Relaxed point defects in W2S13Bi3Al3 (P312)

Each is one defect in a periodic cell, named by the atoms that it adds and removes. Nearby atoms may have rearranged, and its site needn't be the most stable one. Unless it was free, the lattice is the bulk crystal's, which may come from another functional.

One W vacancy (Al18Bi18S78W11, charge -1, atomic moments summing to 0.9 μB), loosely relaxed in r2SCAN+rVV10:
125
Lattice="9.7643 5.6374 0 0 11.2748 0 0 0 25.9875" pbc="T T T"
W 4.93 2.944 0.009
W 3.352 5.633 0.021
W 6.58 5.669 -0.001
W 1.635 8.377 0.001
W 4.889 8.463 -0.002
W 9.656 11.248 0.007
W 6.44 11.316 0
W 8.139 14.082 0.001
S 6.582 3.805 1.545
S 1.629 6.485 1.516
S 4.96 6.616 1.536
S 8.216 6.61 1.498
S 0.02 9.331 1.526
S 3.247 9.321 1.54
S 6.465 9.448 1.535
S 9.658 9.457 1.541
S 1.631 12.095 1.505
S 8.058 12.239 1.545
S 4.774 12.268 1.497
S 3.422 3.849 1.582
S 2.163 3.742 4.795
S 5.425 5.616 4.817
S 2.173 7.508 4.805
S 8.664 7.51 4.81
S 5.405 9.374 4.812
S 2.166 11.248 4.771
S 8.672 11.251 4.808
S 5.429 13.139 4.802
S 8.664 15.014 4.81
Bi 1.081 1.856 6.342
Bi 4.338 3.734 6.371
Bi 1.079 5.616 6.364
Bi 7.593 5.619 6.387
Bi 4.334 7.501 6.388
Bi 1.083 9.388 6.364
Bi 7.583 9.383 6.384
Bi 4.322 11.26 6.359
Bi 7.586 13.136 6.382
S -0.001 3.738 8.266
S 3.25 5.62 8.286
S 0.002 7.506 8.282
S 6.506 7.504 8.294
S 3.253 9.386 8.279
S 0.003 11.267 8.285
S 6.491 11.267 8.287
S 3.244 13.141 8.282
S 6.505 15.02 8.284
Al 0.006 0.013 10.433
Al 3.259 1.893 10.431
Al 0.008 3.769 10.42
Al 6.515 3.771 10.435
Al 3.259 5.649 10.436
Al 0.006 7.528 10.432
Al 6.514 7.529 10.444
Al 3.261 9.407 10.432
Al 6.515 11.289 10.436
S 2.172 3.771 11.349
S 8.687 7.533 11.348
S 2.177 11.285 11.347
S 8.688 11.283 11.342
S 5.428 13.169 11.35
S 8.685 15.045 11.347
S 5.429 5.648 11.354
S 2.176 7.53 11.35
S 5.429 9.41 11.352
S 1.079 1.87 14.64
S 4.337 3.744 14.639
S 1.079 5.62 14.639
S 7.589 5.624 14.636
S 4.336 7.503 14.638
S 1.083 9.384 14.632
S 7.594 9.382 14.644
S 4.334 11.261 14.637
S 7.589 13.141 14.633
Al 9.76 13.141 15.543
Al 9.76 16.899 15.548
Al 3.251 5.623 15.554
Al 6.505 7.503 15.554
Al 3.251 9.382 15.551
Al 9.761 9.382 15.567
Al 6.504 11.261 15.552
Al 3.25 13.14 15.557
Al 6.506 15.019 15.553
S 0.008 0.017 17.698
S 3.256 1.898 17.705
S 0.012 3.772 17.721
S 6.512 3.768 17.705
S 3.259 5.641 17.702
S 0.005 7.528 17.693
S 6.515 7.521 17.704
S 3.259 9.409 17.703
S 6.503 11.296 17.701
Bi 2.183 3.777 19.646
Bi 5.425 5.645 19.621
Bi 2.18 7.531 19.599
Bi 8.688 7.536 19.622
Bi 5.429 9.413 19.605
Bi 2.183 11.294 19.615
Bi 8.678 11.293 19.605
Bi 5.423 13.181 19.628
Bi 8.684 15.052 19.598
S 1.089 1.897 21.192
S 4.357 3.779 21.216
S 7.597 5.644 21.181
S 1.077 5.659 21.179
S 4.342 7.541 21.178
S 1.099 9.411 21.169
S 7.605 9.417 21.18
S 4.348 11.282 21.184
S 7.598 13.186 21.175
S 6.572 3.799 24.449
S 3.246 9.31 24.44
S 6.45 9.451 24.444
S 9.658 9.459 24.445
S 1.632 12.034 24.41
S 8.068 12.227 24.449
S 3.368 3.82 24.479
S 1.64 6.483 24.493
S 4.949 6.595 24.461
S 8.21 6.618 24.467
S 0.007 9.311 24.451
S 4.782 12.283 24.49
W 8.105 8.549 25.979
W 0.045 11.2 25.967
W 3.165 11.171 25.978

One interstitial S atom (Al18Bi18S79W12, charge -2), loosely relaxed in r2SCAN+rVV10:
127
Lattice="9.7643 5.6374 0 0 11.2748 0 0 0 25.9875" pbc="T T T"
W 0.002 0.002 -0.002
W 1.627 2.82 -0.001
W 4.884 2.82 -0.002
W 3.255 5.636 -0.001
W 6.511 5.635 0.004
W 4.879 8.458 0.005
W 8.14 8.46 0.005
W 3.255 11.275 -0.002
W 6.507 11.277 -0.001
S 1.626 0.946 1.531
S 0.003 3.763 1.537
S 3.261 3.757 1.531
S 1.62 6.57 1.52
S 4.879 6.584 1.533
S 8.135 6.571 1.534
S 0.011 9.394 1.518
S 3.251 9.399 1.537
S 6.516 9.398 1.535
S 4.878 12.211 1.531
S 8.135 12.226 1.521
S 6.512 15.03 1.535
S 2.165 7.536 4.618
S 8.68 11.251 4.643
S 8.654 15.016 4.61
S 5.297 5.45 4.661
S 8.808 7.567 4.719
S 5.383 9.505 4.748
S 2.161 3.735 4.781
S 2.185 11.287 4.799
S 5.394 13.149 4.797
Bi 7.553 5.642 6.084
Bi 4.346 7.487 6.134
Bi 1.078 5.653 6.213
Bi 1.065 9.386 6.234
Bi 7.602 13.146 6.225
Bi 7.604 9.399 6.259
Bi 1.121 1.885 6.459
Bi 4.302 3.708 6.485
Bi 4.318 11.307 6.479
S 9.617 5.603 8.009
S 3.256 9.269 8.033
S 6.586 3.814 8.057
S 3.242 5.715 8.106
S 6.497 7.504 8.07
S 9.746 9.459 8.139
S 6.57 11.275 8.144
S 9.761 13.159 8.189
S 3.244 1.873 8.528
Al 6.538 3.785 10.225
Al 9.669 5.588 10.173
Al 6.492 7.568 10.232
Al 3.195 9.33 10.2
Al 0.002 3.811 10.31
Al 3.22 5.665 10.272
Al 6.52 11.336 10.311
Al 9.748 13.169 10.337
Al 3.226 1.864 10.835
S 1.965 11.023 10.961
S 5.425 5.674 11.116
S 8.666 7.522 11.114
S 5.377 9.429 11.124
S 2.086 3.953 11.241
S 2.172 7.51 11.208
S 8.663 11.283 11.24
S 5.632 13.24 11.183
S 8.639 15.063 11.19
S 3.162 12.604 12.982
S 4.443 3.904 14.724
S 7.61 5.61 14.756
S 4.342 7.481 14.767
S 7.632 9.397 14.789
S 0.857 1.916 14.861
S 1.087 5.629 14.862
S 1.122 9.394 14.868
S 7.616 13.129 14.869
S 4.544 11.011 14.975
Al 3.282 13.11 15.147
Al 6.526 7.499 15.645
Al 6.512 3.777 15.681
Al 3.299 5.623 15.691
Al 9.739 5.654 15.704
Al 0.024 7.522 15.756
Al 3.318 9.314 15.758
Al 9.727 9.393 15.774
Al 6.598 11.2 15.804
S 3.276 1.902 17.455
S 6.525 7.557 17.793
S 6.558 3.829 17.85
S 9.677 5.629 17.873
S 3.266 5.714 17.854
S 0.015 7.526 17.92
S 3.293 9.289 17.929
S 9.705 9.464 17.938
S 6.635 11.252 17.965
Bi 2.2 11.322 19.449
Bi 2.214 3.737 19.54
Bi 5.392 13.184 19.525
Bi 5.436 5.683 19.719
Bi 2.178 7.521 19.823
Bi 8.675 7.54 19.773
Bi 5.457 9.409 19.802
Bi 8.679 15.046 19.781
Bi 8.715 11.302 19.873
S 1.13 1.878 21.181
S 4.369 3.78 21.2
S 1.164 9.539 21.228
S 4.309 11.32 21.182
S 1.198 5.51 21.313
S 7.581 5.642 21.336
S 7.462 13.2 21.283
S 4.35 7.543 21.364
S 7.638 9.412 21.398
S -0.001 3.755 24.449
S 6.507 3.762 24.448
S 3.259 9.398 24.448
S 9.759 15.035 24.449
S 3.249 3.757 24.453
S 1.632 6.585 24.453
S 4.89 6.57 24.465
S 8.14 6.588 24.464
S 6.499 9.394 24.466
S 1.633 12.212 24.453
S 4.885 12.221 24.454
S 8.14 12.208 24.451
W -0.001 5.635 25.98
W 1.632 8.458 25.981
W 8.136 14.097 25.979

One interstitial Al atom (Al19Bi18S78W12, charge +3), loosely relaxed in r2SCAN+rVV10:
127
Lattice="9.7643 5.6374 0 0 11.2748 0 0 0 25.9875" pbc="T T T"
W 1.617 2.822 0.001
W 4.844 2.802 0.01
W 0.002 5.633 0.001
W 3.258 5.638 0
W 9.757 5.638 -0.002
W 6.506 5.683 0.009
W 8.138 8.466 0.001
W 6.507 11.283 -0.002
W 8.172 14.075 0.009
S 1.617 0.941 1.528
S 3.237 3.762 1.539
S 6.509 3.763 1.51
S 1.63 6.575 1.529
S 4.866 6.606 1.535
S 8.142 6.592 1.538
S 0.027 9.399 1.533
S 3.252 9.4 1.53
S 6.509 9.406 1.528
S 9.761 9.399 1.54
S 4.865 12.192 1.533
S 8.141 12.203 1.538
Al 6.507 15.022 3.803
S 5.489 13.252 4.748
S 5.478 5.509 4.764
S 2.196 7.559 4.816
S 5.384 9.385 4.812
S 2.183 11.234 4.811
S 8.55 15.005 4.756
S 2.224 3.755 4.892
S 8.642 7.451 4.899
S 8.658 11.305 4.891
Bi 1.076 1.891 6.393
Bi 1.088 5.634 6.391
Bi 4.338 7.526 6.366
Bi 1.099 9.399 6.372
Bi 7.607 9.391 6.402
Bi 4.324 11.248 6.355
Bi 4.294 3.747 6.64
Bi 7.616 5.663 6.647
Bi 7.617 13.102 6.627
S 3.254 9.383 8.109
S 0.005 3.767 8.262
S 3.256 5.679 8.307
S 0.044 7.536 8.306
S 6.482 7.536 8.311
S 6.459 11.231 8.308
S 0.045 11.265 8.316
S 3.24 13.09 8.311
S 6.51 15.019 8.425
Al 0.001 3.753 10.445
Al 3.254 9.387 10.382
Al 3.269 5.614 10.497
Al 9.745 5.625 10.507
Al 6.517 7.487 10.503
Al 6.511 11.284 10.496
Al 3.269 13.158 10.499
Al 9.745 13.152 10.495
Al 6.509 15.023 10.609
S 2.186 7.535 11.289
S 5.392 9.385 11.292
S 2.187 11.239 11.295
S 2.164 3.751 11.354
S 5.417 5.643 11.419
S 8.685 7.519 11.358
S 8.68 11.264 11.351
S 5.416 13.132 11.421
S 8.696 15.025 11.421
S 1.074 1.859 14.636
S 4.332 3.737 14.642
S 1.074 5.617 14.635
S 7.583 5.616 14.642
S 4.326 7.5 14.639
S 1.079 9.375 14.641
S 7.583 9.376 14.636
S 4.327 11.25 14.641
S 7.582 13.135 14.641
Al 3.243 5.618 15.564
Al 6.496 7.497 15.565
Al 3.244 9.374 15.576
Al 9.753 9.374 15.568
Al 6.497 11.253 15.566
Al 3.244 13.13 15.565
Al 9.755 13.134 15.565
Al 6.499 15.012 15.575
Al 9.755 16.89 15.565
S 0.009 0.027 17.714
S 3.263 1.904 17.713
S 0.007 3.785 17.721
S 6.518 3.785 17.726
S 3.261 5.665 17.713
S 0.01 7.541 17.713
S 6.518 7.542 17.713
S 3.262 9.42 17.727
S 6.517 11.301 17.715
Bi 2.185 3.791 19.605
Bi 5.431 5.67 19.605
Bi 2.18 7.546 19.611
Bi 8.689 7.547 19.608
Bi 5.436 9.426 19.606
Bi 2.18 11.307 19.607
Bi 8.689 11.309 19.609
Bi 5.434 13.186 19.609
Bi 8.693 15.065 19.604
S 1.092 1.92 21.181
S 4.361 3.791 21.185
S 1.089 5.657 21.183
S 7.598 5.656 21.18
S 4.345 7.555 21.184
S 1.104 9.428 21.183
S 7.614 9.427 21.183
S 4.346 11.296 21.182
S 7.598 13.197 21.184
S 4.887 6.581 24.45
S 3.252 9.399 24.437
S 9.762 9.399 24.445
S 9.759 15.03 24.449
S 1.621 0.937 24.451
S 3.243 3.754 24.454
S 6.507 3.762 24.498
S 1.633 6.58 24.453
S 8.131 6.593 24.453
S 6.503 9.405 24.452
S 4.876 12.225 24.45
S 8.146 12.212 24.452
W 1.633 8.46 25.982
W 4.875 8.466 25.982
W 3.248 11.272 25.981

One interstitial Al atom (Al19Bi18S78W12, charge +1), loosely relaxed in r2SCAN+rVV10:
127
Lattice="9.7643 5.6374 0 0 11.2748 0 0 0 25.9875" pbc="T T T"
W 4.857 2.806 0.003
W 6.511 5.674 0.001
W 8.168 14.08 0.002
S 1.622 0.95 1.503
S 0.001 3.76 1.521
S 3.242 3.763 1.527
S 6.515 3.764 1.517
S 1.628 6.571 1.508
S 4.87 6.603 1.525
S 8.148 6.592 1.525
S 0.03 9.401 1.524
S 3.257 9.399 1.519
S 6.521 9.401 1.504
S 4.872 12.193 1.524
S 8.145 12.203 1.527
Al 6.51 3.77 3.893
S 5.522 9.377 4.635
S 2.097 11.358 4.619
S 2.128 7.443 4.676
S 5.464 5.533 4.778
S 5.488 13.262 4.766
S 8.561 15.004 4.773
S 2.197 3.753 4.895
S 8.651 7.474 4.903
S 8.659 11.286 4.891
Bi 4.167 10.995 6.242
Bi 1.414 9.422 6.331
Bi 1.09 1.86 6.397
Bi 1.094 5.662 6.394
Bi 4.183 7.818 6.354
Bi 7.567 9.393 6.406
Bi 4.281 3.754 6.615
Bi 7.617 5.673 6.615
Bi 7.617 13.097 6.605
S 9.762 9.395 8.241
S 3.272 5.725 8.287
S 6.433 7.534 8.292
S 0.066 7.584 8.282
S 0.058 11.225 8.292
S 6.403 11.241 8.28
S 3.271 13.055 8.281
S 6.506 15.023 8.385
S 3.25 9.39 8.652
Al 9.762 9.392 10.41
Al 3.242 5.645 10.463
Al 0.012 7.511 10.458
Al 6.501 7.527 10.47
Al 0.014 11.274 10.468
Al 6.499 11.254 10.454
Al 3.241 13.137 10.456
Al 6.505 15.026 10.554
Al 3.25 9.383 10.776
S 2.16 3.754 11.317
S 8.682 7.522 11.324
S 8.679 11.266 11.313
S 5.412 5.649 11.381
S 5.411 13.13 11.377
S 8.695 15.029 11.379
S 2.123 7.438 11.487
S 5.505 9.39 11.487
S 2.127 11.342 11.486
S 1.076 1.873 14.624
S 4.336 3.743 14.614
S 1.075 5.614 14.623
S 7.589 5.622 14.615
S 4.332 7.506 14.623
S 1.085 9.381 14.623
S 7.599 9.382 14.624
S 4.333 11.256 14.623
S 7.589 13.14 14.615
Al 3.247 5.62 15.524
Al 6.507 7.504 15.524
Al 3.251 9.382 15.54
Al 9.76 9.381 15.543
Al 6.508 11.258 15.526
Al 3.247 13.141 15.525
Al 9.759 13.135 15.525
Al 6.505 15.018 15.529
Al 9.76 16.901 15.524
S 0.004 0.012 17.679
S 3.26 1.891 17.679
S 0.004 3.77 17.701
S 6.514 3.769 17.686
S 3.258 5.649 17.678
S 0.005 7.527 17.679
S 6.514 7.528 17.679
S 3.259 9.407 17.696
S 6.513 11.287 17.681
Bi 2.179 3.776 19.569
Bi 5.43 5.653 19.566
Bi 2.175 7.53 19.571
Bi 8.685 7.531 19.572
Bi 5.432 9.411 19.57
Bi 2.174 11.292 19.568
Bi 8.684 11.293 19.571
Bi 5.431 13.171 19.572
Bi 8.686 15.049 19.566
S 1.088 1.907 21.146
S 4.359 3.778 21.149
S 1.085 5.644 21.146
S 7.594 5.642 21.145
S 4.342 7.541 21.145
S 1.1 9.413 21.144
S 7.612 9.414 21.147
S 4.341 11.283 21.145
S 7.595 13.183 21.148
S 0.002 3.762 24.426
S 3.255 3.755 24.442
S 1.637 6.581 24.438
S 4.892 6.577 24.44
S 8.135 6.585 24.44
S 3.257 9.398 24.427
S 6.506 9.403 24.436
S 1.628 12.212 24.436
S 4.882 12.228 24.441
S 8.146 12.217 24.442
S 9.76 15.029 24.441
S 6.512 3.761 24.486
W 1.624 2.825 25.968
W 0.003 5.634 25.97
W 3.262 5.638 25.973
W 9.762 5.638 25.971
W 1.636 8.46 25.97
W 4.88 8.464 25.969
W 8.144 8.462 25.968
W 3.255 11.273 25.968
W 6.512 11.282 25.972

One interstitial W atom (Al18Bi18S78W13, charge +4), loosely relaxed in r2SCAN+rVV10:
127
Lattice="9.7643 5.6374 0 0 11.2748 0 0 0 25.9875" pbc="T T T"
W 1.623 2.834 0.019
W 0.003 5.627 0.021
W 3.266 5.619 0.013
W 6.504 5.602 0.04
W 1.677 8.432 0.017
W 4.895 8.44 0.022
W 8.162 8.445 0.041
W 0.007 11.25 0.042
W 3.257 11.239 0.037
W 6.512 11.258 0.015
W 4.888 14.075 0.026
W 8.129 14.08 0.046
S 1.642 6.545 1.547
S 6.525 9.385 1.546
S 4.885 12.185 1.549
S 8.128 12.197 1.549
S 1.61 0.965 1.569
S 0.013 3.765 1.569
S 3.269 3.752 1.551
S 8.134 6.538 1.59
S 4.874 6.566 1.554
S 0.061 9.347 1.572
S 3.283 9.367 1.569
S 6.495 15.007 1.576
W 0.054 11.213 3.128
S 8.876 7.34 4.645
S 5.401 9.427 4.631
S 1.955 11.162 4.601
S 8.691 11.267 4.628
S 8.656 15.304 4.612
S 5.423 13.173 4.655
S 2.158 3.683 4.81
S 5.47 5.669 4.808
S 2.102 7.579 4.804
Bi 7.624 9.367 6.057
Bi 7.595 13.174 6.106
Bi 4.347 11.282 6.16
Bi 4.36 3.785 6.336
Bi 1.092 5.614 6.304
Bi 4.314 7.544 6.303
Bi 1.135 1.873 6.505
Bi 7.55 5.715 6.524
Bi 1.022 9.364 6.502
S 6.527 11.271 7.85
S 3.255 5.662 8.148
S 9.698 9.37 8.118
S 3.221 9.47 8.139
S 6.472 7.672 8.18
S 3.339 13.129 8.193
S 9.696 13.096 8.171
S 6.565 14.983 8.155
S 9.754 5.651 8.333
Al 6.5 11.302 10.123
Al 0.001 3.747 10.318
Al 6.535 3.797 10.344
Al 3.257 5.667 10.334
Al 3.216 9.442 10.338
Al 3.247 1.898 10.375
Al 6.513 7.546 10.355
Al 9.763 13.193 10.353
Al 9.761 5.665 10.509
S 5.422 9.485 11.114
S 8.628 11.279 11.091
S 5.466 13.143 11.128
S 2.161 3.789 11.212
S 5.427 5.664 11.219
S 2.17 7.547 11.219
S 8.66 7.569 11.297
S 2.191 11.305 11.313
S 8.67 15.033 11.306
S 1.07 1.852 14.7
S 4.33 3.727 14.692
S 1.068 5.608 14.693
S 7.581 5.608 14.699
S 4.326 7.491 14.694
S 1.073 9.368 14.7
S 7.581 9.368 14.698
S 4.326 11.245 14.698
S 7.58 13.125 14.695
Al 3.241 5.607 15.602
Al 6.496 7.489 15.608
Al 3.243 9.368 15.613
Al 9.748 9.368 15.612
Al 6.495 11.245 15.607
Al 3.242 13.123 15.608
Al 9.748 13.124 15.607
Al 6.497 15.001 15.612
Al 9.751 16.883 15.611
S 0.005 0.02 17.773
S 3.26 1.896 17.771
S 0.006 3.776 17.778
S 6.512 3.777 17.778
S 3.259 5.657 17.765
S 0.007 7.535 17.77
S 6.515 7.533 17.772
S 3.257 9.411 17.779
S 6.513 11.295 17.772
Bi 2.18 3.781 19.641
Bi 5.428 5.661 19.644
Bi 2.175 7.537 19.648
Bi 8.685 7.536 19.647
Bi 5.43 9.415 19.641
Bi 2.175 11.294 19.644
Bi 8.684 11.297 19.642
Bi 5.431 13.175 19.648
Bi 8.685 15.055 19.638
S 1.09 1.908 21.228
S 4.355 3.781 21.232
S 1.084 5.647 21.229
S 7.593 5.649 21.227
S 4.34 7.546 21.233
S 1.096 9.416 21.229
S 7.607 9.419 21.228
S 4.341 11.285 21.229
S 7.598 13.182 21.228
S 3.261 3.74 24.472
S 1.64 6.561 24.47
S 4.901 6.552 24.477
S 8.146 6.557 24.507
S 0.008 9.372 24.502
S 3.273 9.386 24.462
S 6.526 9.373 24.481
S 9.759 9.386 24.468
S 1.629 12.198 24.499
S 4.88 12.199 24.481
S 8.141 12.208 24.48
S 6.521 15.012 24.477

One interstitial W atom (Al18Bi18S78W13, charge +2), loosely relaxed in r2SCAN+rVV10:
127
Lattice="9.7643 5.6374 0 0 11.2748 0 0 0 25.9875" pbc="T T T"
W 2.228 2.801 0.008
W 0.597 5.586 0.002
W 3.856 5.592 0.022
W 7.106 5.586 0.026
W 2.186 8.4 0.013
W 5.479 8.411 0.037
W 8.731 8.397 0.022
W 0.6 11.215 0.04
W 3.852 11.226 0.013
W 7.132 11.194 0.004
W 5.465 14.045 0.037
W 8.719 14.043 0.022
S 0.586 3.718 1.54
S 2.217 6.516 1.542
S 5.522 12.114 1.548
S 2.247 12.219 1.549
S 8.745 12.16 1.54
S 3.844 3.725 1.566
S 5.483 6.532 1.557
S 8.735 6.519 1.56
S 0.575 9.333 1.569
S 3.792 9.341 1.557
S 7.119 9.336 1.565
S 7.092 14.983 1.559
W 3.856 11.239 3.169
S 5.052 9.739 4.544
S 1.931 10.987 4.513
S 4.566 13.066 4.472
S 1.694 3.84 4.806
S 4.977 5.652 4.842
S 1.639 7.472 4.794
S 8.208 7.527 4.841
S 8.254 11.271 4.816
S 8.187 15.064 4.84
Bi 0.752 1.78 6.101
Bi 3.879 7.667 6.12
Bi 6.942 13.115 6.117
Bi 3.845 3.795 6.405
Bi 0.587 9.337 6.412
Bi 7.183 9.425 6.427
Bi 0.609 5.642 6.474
Bi 7.129 5.662 6.587
Bi 3.854 11.294 6.62
S 2.897 5.746 8.12
S 9.349 9.242 8.127
S 9.132 13.191 8.131
S 9.37 5.687 8.249
S 2.739 1.957 8.301
S 6.043 3.719 8.269
S 5.964 7.573 8.258
S 2.759 9.335 8.303
S 6.107 11.31 8.294
Al 2.828 5.662 10.326
Al 9.307 9.414 10.325
Al 9.318 13.202 10.328
Al 6.065 3.793 10.434
Al 9.325 5.666 10.417
Al 6.065 7.553 10.424
Al 2.815 1.908 10.468
Al 2.815 9.434 10.466
Al 6.059 11.307 10.463
S 1.708 3.825 11.234
S 1.71 7.516 11.233
S 8.273 11.302 11.231
S 4.961 5.672 11.294
S 8.246 7.563 11.285
S 4.989 9.425 11.35
S 1.723 11.309 11.348
S 8.254 15.052 11.292
S 4.988 13.193 11.35
S 1.034 1.886 14.635
S 4.289 3.762 14.637
S 1.033 5.639 14.637
S 7.543 5.64 14.632
S 4.286 7.52 14.64
S 1.038 9.396 14.633
S 7.545 9.402 14.633
S 4.286 11.277 14.644
S 7.542 13.155 14.635
Al 9.717 5.639 15.545
Al 6.461 7.521 15.548
Al 9.715 13.155 15.549
Al 3.205 1.884 15.554
Al 6.46 3.76 15.552
Al 3.203 5.639 15.552
Al 3.204 9.397 15.559
Al 9.714 9.401 15.554
Al 6.46 11.276 15.554
S 3.24 1.923 17.709
S 6.498 3.791 17.708
S 3.237 5.66 17.707
S 9.747 5.661 17.7
S 6.497 7.559 17.703
S 3.243 9.427 17.715
S 9.752 9.428 17.711
S 6.492 11.298 17.708
S 9.753 13.199 17.704
Bi 2.154 3.797 19.613
Bi 5.418 5.68 19.582
Bi 2.166 7.548 19.591
Bi 8.674 7.548 19.588
Bi 5.408 9.431 19.611
Bi 2.162 11.315 19.582
Bi 8.675 11.32 19.582
Bi 5.42 13.189 19.589
Bi 8.663 15.071 19.61
S 1.07 1.91 21.185
S 4.342 3.801 21.156
S 1.064 5.679 21.184
S 7.574 5.678 21.182
S 4.325 7.547 21.188
S 1.087 9.435 21.155
S 7.599 9.439 21.153
S 4.32 11.316 21.181
S 7.58 13.187 21.185
S 0.584 3.708 24.456
S 3.861 3.712 24.477
S 2.23 6.525 24.461
S 5.486 6.532 24.477
S 8.742 6.516 24.479
S 3.838 9.342 24.481
S 7.092 9.321 24.475
S 0.573 9.356 24.48
S 2.224 12.169 24.479
S 5.489 12.162 24.479
S 8.741 12.168 24.455
S 7.09 14.983 24.477

One interstitial W atom (Al18Bi18S78W13, charge +3, atomic moments summing to 2.5 μB), loosely relaxed in r2SCAN+rVV10:
127
Lattice="9.7643 5.6374 0 0 11.2748 0 0 0 25.9875" pbc="T T T"
W 1.616 2.832 0.012
W 0.009 5.632 0.008
W 3.264 5.619 -0.001
W 6.503 5.586 0.011
W 1.677 8.439 0.013
W 4.904 8.432 0.008
W 8.167 8.453 0.021
W 3.269 11.23 0.019
W 0.01 11.257 0.031
W 6.519 11.256 0.003
W 4.882 14.068 0.008
W 8.124 14.088 0.023
S 3.269 3.75 1.536
S 1.646 6.548 1.537
S 4.881 6.556 1.534
S 6.532 9.383 1.533
S 4.892 12.182 1.534
S 8.135 12.205 1.532
S 1.652 0.969 1.565
S 0.009 3.772 1.556
S 8.099 6.545 1.565
S 0.049 9.345 1.569
S 3.294 9.362 1.557
S 6.492 15 1.557
W 0.004 11.258 3.184
S 8.863 7.38 4.681
S 5.402 9.43 4.661
S 1.967 11.173 4.681
S 8.676 11.253 4.66
S 5.433 13.168 4.672
S 8.688 15.257 4.683
S 2.147 3.697 4.814
S 5.486 5.67 4.813
S 2.104 7.571 4.807
Bi 7.597 9.377 6.135
Bi 4.317 11.289 6.174
Bi 7.6 13.163 6.152
Bi 4.355 3.787 6.317
Bi 1.087 5.624 6.322
Bi 4.306 7.535 6.301
Bi 1.142 1.87 6.533
Bi 7.568 5.688 6.548
Bi 1.041 9.358 6.538
S 6.51 11.28 7.919
S 3.255 5.657 8.164
S 6.473 7.629 8.215
S 9.694 9.382 8.175
S 3.266 9.471 8.186
S 3.354 13.145 8.225
S 9.682 13.09 8.227
S 6.552 14.985 8.184
S 9.759 5.649 8.356
Al 6.508 11.305 10.193
Al 3.249 1.907 10.404
Al 6.534 3.802 10.375
Al 3.254 5.672 10.351
Al 6.516 7.545 10.394
Al 3.227 9.445 10.377
Al 9.762 9.398 10.368
Al 9.76 13.193 10.405
Al 9.761 5.669 10.535
S 2.164 3.798 11.244
S 5.421 5.664 11.245
S 5.431 9.478 11.163
S 8.63 11.285 11.165
S 5.466 13.152 11.167
S 2.175 7.549 11.251
S 8.664 7.569 11.329
S 2.191 11.312 11.334
S 8.668 15.043 11.336
S 1.068 1.851 14.666
S 4.326 3.726 14.661
S 1.065 5.607 14.661
S 7.578 5.606 14.666
S 4.325 7.49 14.662
S 1.07 9.368 14.666
S 7.579 9.368 14.667
S 4.323 11.243 14.667
S 7.578 13.125 14.665
Al 3.238 5.607 15.581
Al 6.494 7.487 15.586
Al 3.239 9.366 15.591
Al 9.746 9.366 15.591
Al 6.493 11.245 15.585
Al 3.24 13.121 15.586
Al 9.746 13.124 15.586
Al 6.494 15 15.591
Al 9.748 16.882 15.589
S 0.002 0.016 17.742
S 3.257 1.892 17.739
S 0.004 3.773 17.748
S 6.51 3.773 17.747
S 3.255 5.653 17.734
S 0.003 7.533 17.739
S 6.515 7.53 17.739
S 3.257 9.407 17.748
S 6.51 11.29 17.739
Bi 2.179 3.778 19.63
Bi 5.426 5.662 19.631
Bi 2.173 7.535 19.635
Bi 8.685 7.539 19.634
Bi 5.433 9.415 19.629
Bi 2.175 11.297 19.631
Bi 8.683 11.298 19.627
Bi 5.428 13.174 19.632
Bi 8.684 15.053 19.63
S 1.087 1.909 21.212
S 4.357 3.781 21.211
S 1.083 5.644 21.209
S 7.591 5.649 21.209
S 4.337 7.548 21.212
S 1.099 9.417 21.211
S 7.611 9.42 21.209
S 4.34 11.282 21.208
S 7.592 13.182 21.21
S 0.002 3.752 24.45
S 3.279 9.377 24.448
S 6.513 15.003 24.45
S 3.25 3.736 24.457
S 4.902 6.546 24.455
S 1.642 6.573 24.457
S 8.156 6.554 24.49
S 0.011 9.386 24.492
S 6.53 9.372 24.461
S 1.63 12.191 24.49
S 4.883 12.191 24.462
S 8.147 12.21 24.462
